Relaxed structures: V5Se2

Shear strain was applied to V5Se2 between [100] and [001]. The strain is the decrease of the right angle between them, in hundredths of a radian. Only the atoms relaxed in the strained cells.

V5Se2 (I4/mmm), relaxed in r2SCAN+D3(BJ):
{"group": "I4/mmm", "cell": {"a": 3.108, "c": 21.965}, "sites": [["Se", "4e", 0, 0, 0.3162], ["V", "2a", 0, 0, 0], ["V", "4e", 0, 0, 0.1298], ["V", "4e", 0, 0, 0.4358]]}

V5Se2 (I4/mmm), +1.5% shear strain between [100] and [001], relaxed in r2SCAN+D3(BJ):
{"group": "C2/m", "cell": {"a": 22.141, "b": 3.108, "c": 3.108, "beta": 97.21}, "sites": [["Se", "4i", 0.1838, 0.5, 0.6927], ["V", "2a", 0, 0, 0], ["V", "4i", 0.0642, 0.5, 0.5695], ["V", "4i", 0.1299, 0, 0.1459]]}

V5Se2 (I4/mmm), +1.5% shear strain between [100] and [001], relaxed in rVV10:
{"group": "C2/m", "cell": {"a": 22.72, "b": 3.153, "c": 3.153, "beta": 97.12}, "sites": [["Se", "4i", 0.1825, 0.5, 0.6758], ["V", "2a", 0, 0, 0], ["V", "4i", 0.0633, 0.5, 0.5623], ["V", "4i", 0.1274, 0, 0.1264]]}

V5Se2 (I4/mmm), +3% shear strain between [100] and [001], relaxed in r2SCAN+D3(BJ):
{"group": "C2/m", "cell": {"a": 22.096, "b": 3.108, "c": 3.108, "beta": 96.36}, "sites": [["Se", "4i", 0.1838, 0.5, 0.6887], ["V", "2a", 0, 0, 0], ["V", "4i", 0.0642, 0.5, 0.5691], ["V", "4i", 0.1299, 0, 0.1479]]}

V5Se2 (I4/mmm), +3% shear strain between [100] and [001], relaxed in rVV10:
{"group": "C2/m", "cell": {"a": 22.675, "b": 3.153, "c": 3.153, "beta": 96.27}, "sites": [["Se", "4i", 0.1825, 0.5, 0.6677], ["V", "2a", 0, 0, 0], ["V", "4i", 0.0633, 0.5, 0.5607], ["V", "4i", 0.1275, 0, 0.1241]]}

V5Se2 (I4/mmm), +4.5% shear strain between [100] and [001], relaxed in r2SCAN+D3(BJ):
{"group": "C2/m", "cell": {"a": 22.053, "b": 3.108, "c": 3.109, "beta": 95.52}, "sites": [["Se", "4i", 0.1838, 0.5, 0.6806], ["V", "2a", 0, 0, 0], ["V", "4i", 0.0642, 0.5, 0.5668], ["V", "4i", 0.1299, 0, 0.1456]]}

V5Se2 (I4/mmm), +4.5% shear strain between [100] and [001], relaxed in rVV10:
{"group": "C2/m", "cell": {"a": 22.631, "b": 3.153, "c": 3.154, "beta": 95.42}, "sites": [["Se", "4i", 0.1825, 0.5, 0.6567], ["V", "2a", 0, 0, 0], ["V", "4i", 0.0632, 0.5, 0.5578], ["V", "4i", 0.1275, 0, 0.1187]]}
